Relaxed structures from a DFT study of the gas-phase protolysis Cu(acac)2 + N2H4 → Cu(NH2NH)(acac) + Hacac; Hacac: acetylacetone (enol), acac: acetylacetonate

They can include metastable forms and fragments. Learned potentials proposed many of the starting structures.

A free molecule (5 C, 1 Cu, 10 H, 2 N and 2 O atoms, doublet), relaxed in ωB97X-D3(BJ):
20
pbc="F F F"
Cu 0.109 -0.589 -1.886
C 3.279 0.474 0.62
H 3.865 -0.448 0.485
H 3.72 1.238 -0.041
H 3.355 0.807 1.663
C 1.85 0.215 0.183
O 1.737 -0.173 -1.023
C 0.821 0.421 1.122
H 1.136 0.757 2.111
C -0.573 0.245 0.935
C -1.489 0.534 2.11
H -2.211 1.312 1.816
H -0.949 0.862 3.009
H -2.065 -0.376 2.345
O -1.136 -0.133 -0.128
N -1.402 -1.044 -2.937
H -1.527 -1.281 -3.915
N -2.569 -1.09 -2.298
H -2.522 -0.723 -1.348
H -3.427 -1.009 -2.824

The reactants' complex (10 C, 1 Cu, 18 H, 2 N and 4 O atoms, doublet), relaxed in ωB97X-D3(BJ):
35
pbc="F F F"
Cu 0.429 -0.006 0.273
C 1.721 4.002 0.69
H 1.753 4.219 -0.388
H 1.322 4.872 1.23
H 2.756 3.814 1.015
C 0.904 2.75 0.918
O 1.299 1.728 0.28
C -0.198 2.795 1.793
H -0.44 3.748 2.264
C -0.982 1.677 2.124
C -2.136 1.837 3.086
H -3.072 1.627 2.544
H -2.044 1.089 3.888
H -2.189 2.844 3.52
O -0.813 0.499 1.678
C 2.802 -1.847 -2.722
H 2.688 -2.776 -3.295
H 2.759 -0.981 -3.4
H 3.794 -1.835 -2.243
C 1.748 -1.691 -1.647
O 1.774 -0.593 -1.019
C 0.848 -2.752 -1.409
H 0.937 -3.646 -2.026
C -0.049 -2.785 -0.324
C -0.836 -4.048 -0.053
H -1.906 -3.802 0.012
H -0.678 -4.819 -0.819
H -0.535 -4.446 0.929
O -0.26 -1.833 0.486
N -2.505 0.174 -0.796
H -2.373 -0.251 0.116
H -3.123 -0.415 -1.344
N -1.216 0.267 -1.401
H -1.005 -0.529 -1.997
H -1.177 1.11 -1.96
